Relaxed structures: Fdd2 PtF4(100) on P-3m1 HfS2(0001)

3 cells of PtF4(100) on 7 of HfS2(0001), with [013] along [5-4-10]; the film is strained by +0.2% and +0.1% in the plane and +0.1% along its normal. The learned potential PET-MAD placed the film on the substrate, for up to three pairs of terminations. DFT then relaxed up to 6 Å on each side of the interface, with the rest of the substrate held and the rest of the film rigid, and the same atoms of each slab alone.

The interface (96 F, 28 Hf, 24 Pt and 56 S atoms), relaxed in r2SCAN+rVV10:
204
Lattice="-1.8149 9.4306 0 -7.2596 -6.287 0 0 0 56" pbc="T T F"
S -7.261 -2.104 7.106
S -3.632 -2.104 7.106
S -5.446 1.04 7.106
S -1.817 1.04 7.106
S -7.261 4.183 7.106
S -3.631 4.183 7.106
S -1.817 7.327 7.106
Hf -5.45 -3.157 8.541
Hf -7.265 -0.014 8.541
Hf -3.635 -0.014 8.541
Hf -5.45 3.13 8.541
Hf -1.82 3.13 8.541
Hf -3.635 6.273 8.541
Hf -1.82 9.417 8.541
S -7.263 -4.199 9.976
S -5.448 -1.055 9.976
S -1.818 -1.055 9.976
S -7.263 2.088 9.976
S -3.633 2.088 9.976
S -5.448 5.232 9.976
S -1.818 5.232 9.976
S -7.26 -2.096 12.987
S -3.63 -2.096 12.987
S -5.445 1.048 12.987
S -1.815 1.048 12.987
S -7.26 4.191 12.987
S -3.63 4.191 12.987
S -1.815 7.335 12.987
Hf -5.445 -3.143 14.423
Hf -7.26 0 14.423
Hf -3.63 0 14.423
Hf 0 0 14.423
Hf -5.445 3.143 14.423
Hf -1.815 3.144 14.423
Hf -3.63 6.287 14.423
S -7.26 -4.191 15.859
S -5.445 -1.048 15.859
S -1.815 -1.048 15.859
S -7.26 2.096 15.859
S -3.63 2.096 15.859
S -5.445 5.239 15.859
S -1.815 5.239 15.859
S -7.26 -2.096 18.872
S -3.63 -2.096 18.872
S -5.445 1.048 18.872
S -1.815 1.048 18.872
S -7.26 4.191 18.872
S -3.63 4.191 18.872
S -1.815 7.335 18.872
Hf -5.445 -3.143 20.308
Hf -7.26 0 20.308
Hf -3.63 0 20.308
Hf 0 0 20.308
Hf -5.445 3.143 20.308
Hf -1.815 3.144 20.308
Hf -3.63 6.287 20.308
S -7.26 -4.191 21.744
S -5.445 -1.048 21.744
S -1.815 -1.048 21.744
S -7.26 2.096 21.744
S -3.63 2.096 21.744
S -5.445 5.239 21.744
S -1.815 5.239 21.744
S -7.297 -2.076 24.688
S -3.625 -2.085 24.674
S -5.461 1.071 24.682
S -1.81 1.075 24.705
S -7.284 4.191 24.688
S -3.632 4.208 24.706
S -1.833 7.359 24.708
Hf -5.462 -3.129 26.1
Hf -7.275 0.021 26.142
Hf -3.635 0.019 26.116
Hf -5.455 3.163 26.143
Hf -0.015 0.016 26.182
Hf -1.829 3.164 26.182
Hf -3.641 6.301 26.161
S -5.441 -1.043 27.503
S -5.478 5.264 27.543
S -7.255 -4.158 27.574
S -1.846 -1.035 27.57
S -7.257 2.109 27.569
S -3.653 2.1 27.565
S -1.818 5.264 27.592
F -0.573 0.428 29.932
F -4.07 4.632 29.888
F -6.164 -0.473 30.082
F -4.421 -2.599 30.224
F -7.998 1.443 30.35
F -2.391 2.563 30.359
F -5.066 2.256 30.685
F -7.036 -2.911 30.84
F -3.383 7.495 30.837
Pt -3.752 3.438 31.306
Pt -2.014 8.672 31.344
Pt -5.657 -1.753 31.356
F -4.164 -0.405 31.848
F -7.8 3.759 31.831
F -2.347 4.842 31.888
F -5.127 4.531 32.344
F -1.496 0.389 32.406
F -6.894 -0.686 32.548
F -5.091 -3.036 32.797
F -3.403 2.211 32.851
F -1.538 7.454 32.861
Pt -3.19 0.311 33.415
Pt -6.811 4.489 33.388
Pt -1.379 5.556 33.455
F -2.94 -1.444 34.071
F -6.607 2.737 34.069
F -1.155 3.807 34.138
F -6.618 -4.62 34.539
F -4.821 0.624 34.543
F -3.033 5.877 34.53
F -5.738 -1.844 34.792
F -2.139 1.245 34.837
F -3.942 3.4 34.79
F -5.759 5.419 34.82
F -2.131 8.638 34.79
F -7.596 0.207 34.872
Pt -6.01 -0.354 35.889
Pt -0.566 0.694 35.889
Pt -4.195 4.885 35.889
F -5.418 -3.306 37.04
F -7.231 -1.232 37.033
F -1.786 -0.184 37.033
F -6.289 1.303 37.029
F -3.603 1.933 37.04
F -0.845 2.351 37.029
F -5.416 4.007 37.033
F -4.474 6.542 37.029
F -1.788 7.173 37.04
F -4.473 -0.797 37.055
F -8.103 3.394 37.055
F -2.658 4.442 37.055
Pt -4.198 -2.447 38.199
Pt -7.828 1.744 38.199
Pt -2.383 2.792 38.199
F -2.93 -1.333 39.34
F -6.56 2.858 39.34
F -1.115 3.906 39.34
F -6.665 -4.457 39.363
F -5.654 -1.85 39.369
F -7.574 0.266 39.354
F -4.85 0.782 39.363
F -2.129 1.314 39.354
F -3.84 3.389 39.369
F -5.759 5.505 39.354
F -3.035 6.022 39.363
F -2.025 8.628 39.369
Pt -6.918 -2.973 40.512
Pt -5.103 2.266 40.512
Pt -3.288 7.505 40.512
F -5.381 -3.417 41.678
F -7.197 -1.316 41.651
F -4.51 -0.686 41.663
F -1.752 -0.269 41.651
F -6.323 1.388 41.656
F -3.566 1.822 41.678
F -0.879 2.435 41.656
F -8.14 3.505 41.663
F -5.382 3.923 41.651
F -2.695 4.553 41.663
F -4.508 6.627 41.656
F -1.751 7.061 41.678
Pt -3.29 0.172 42.822
Pt -6.92 4.364 42.822
Pt -1.475 5.412 42.822
F -6.735 -4.59 43.895
F -2.998 -1.35 43.902
F -4.92 0.65 43.895
F -6.628 2.842 43.902
F -1.183 3.889 43.902
F -3.105 5.889 43.895
F -7.594 0.064 44.234
F -2.149 1.112 44.234
F -5.779 5.303 44.234
F -5.756 -2.038 44.58
F -3.941 3.202 44.58
F -2.126 8.441 44.58
Pt -5.946 -0.284 45.299
Pt -0.501 0.764 45.299
Pt -4.131 4.955 45.299
F -7.726 -3.61 45.979
F -5.911 1.629 45.979
F -4.096 6.868 45.979
F -4.196 -0.264 46.249
F -7.826 3.928 46.249
F -2.381 4.975 46.249
F -6.934 -1.013 46.912
F -1.489 0.035 46.912
F -5.119 4.226 46.912
Pt -2.943 -1.359 47.474
Pt -6.573 2.833 47.474
Pt -1.128 3.881 47.474
F -4.348 -2.618 47.819
F -7.978 1.573 47.819
F -2.533 2.621 47.819
F -7.136 -3.349 48.488
F -5.322 1.89 48.488
F -3.507 7.129 48.488
F -3.474 -0.205 48.887
F -7.103 3.987 48.887
F -1.659 5.034 48.887

The strained slab of Fdd2 PtF4(100) alone (96 F and 24 Pt atoms), relaxed in r2SCAN+rVV10:
120
Lattice="-1.8149 9.4306 0 -7.2596 -6.287 0 0 0 32" pbc="T T F"
F -6.016 -0.561 6.565
F -0.571 0.487 6.567
F -4.202 4.681 6.567
F -4.282 -2.64 6.968
F -7.913 1.551 6.972
F -2.469 2.6 6.97
F -6.963 -2.955 7.419
F -5.149 2.286 7.422
F -3.332 7.52 7.423
Pt -5.619 -1.773 7.928
Pt -3.804 3.469 7.929
Pt -1.99 8.706 7.93
F -4.161 -0.351 8.463
F -7.79 3.837 8.465
F -2.344 4.889 8.464
F -6.93 -0.654 9.032
F -1.484 0.396 9.034
F -5.115 4.587 9.033
F -5.163 -3.013 9.458
F -3.348 2.228 9.458
F -1.533 7.466 9.458
Pt -3.179 0.331 10.009
Pt -6.808 4.521 10.011
Pt -1.363 5.569 10.012
F -2.955 -1.427 10.678
F -6.588 2.762 10.68
F -1.139 3.81 10.68
F -6.635 -4.596 11.135
F -4.819 0.645 11.136
F -3.004 5.884 11.135
F -5.746 -1.819 11.39
F -7.577 0.212 11.44
F -2.132 1.258 11.438
F -3.931 3.419 11.391
F -5.764 5.448 11.441
F -2.117 8.66 11.389
Pt -6.006 -0.33 12.48
Pt -0.561 0.718 12.48
Pt -4.191 4.91 12.48
F -5.413 -3.282 13.631
F -7.226 -1.208 13.624
F -4.469 -0.773 13.646
F -1.781 -0.16 13.624
F -6.285 1.327 13.619
F -3.598 1.957 13.631
F -0.84 2.375 13.619
F -8.098 3.418 13.646
F -5.411 4.031 13.624
F -2.654 4.466 13.646
F -4.47 6.567 13.619
F -1.783 7.197 13.631
Pt -4.193 -2.423 14.79
Pt -7.823 1.768 14.79
Pt -2.378 2.816 14.79
F -2.925 -1.309 15.931
F -7.57 0.29 15.945
F -2.125 1.338 15.945
F -6.555 2.883 15.931
F -1.11 3.93 15.931
F -5.755 5.529 15.945
F -6.66 -4.433 15.954
F -5.65 -1.826 15.96
F -4.845 0.807 15.954
F -3.835 3.413 15.96
F -3.03 6.046 15.954
F -2.02 8.652 15.96
Pt -6.913 -2.949 17.102
Pt -5.098 2.29 17.102
Pt -3.284 7.529 17.102
F -7.192 -1.292 18.242
F -1.748 -0.244 18.242
F -6.319 1.412 18.247
F -0.874 2.46 18.247
F -5.377 3.947 18.242
F -4.504 6.651 18.247
F -5.376 -3.393 18.268
F -4.506 -0.662 18.253
F -3.561 1.846 18.268
F -8.136 3.529 18.253
F -2.691 4.577 18.253
F -1.746 7.085 18.268
Pt -3.286 0.196 19.413
Pt -6.916 4.388 19.413
Pt -1.471 5.436 19.413
F -6.731 -4.566 20.486
F -2.994 -1.326 20.493
F -4.916 0.674 20.486
F -6.624 2.866 20.493
F -1.179 3.913 20.493
F -3.101 5.913 20.486
F -7.589 0.088 20.824
F -2.144 1.136 20.824
F -5.774 5.327 20.824
F -5.751 -2.014 21.17
F -3.936 3.226 21.17
F -2.121 8.465 21.17
Pt -5.942 -0.26 21.89
Pt -0.497 0.788 21.89
Pt -4.127 4.979 21.89
F -7.721 -3.586 22.57
F -5.907 1.653 22.57
F -4.092 6.893 22.57
F -4.191 -0.24 22.84
F -7.821 3.952 22.84
F -2.376 5 22.84
F -6.929 -0.989 23.502
F -1.484 0.059 23.502
F -5.114 4.25 23.502
Pt -2.938 -1.335 24.065
Pt -6.568 2.857 24.065
Pt -1.124 3.905 24.065
F -4.343 -2.594 24.41
F -7.973 1.597 24.41
F -2.529 2.645 24.41
F -7.132 -3.325 25.079
F -5.317 1.914 25.079
F -3.502 7.153 25.079
F -3.469 -0.181 25.478
F -7.099 4.011 25.478
F -1.654 5.059 25.478
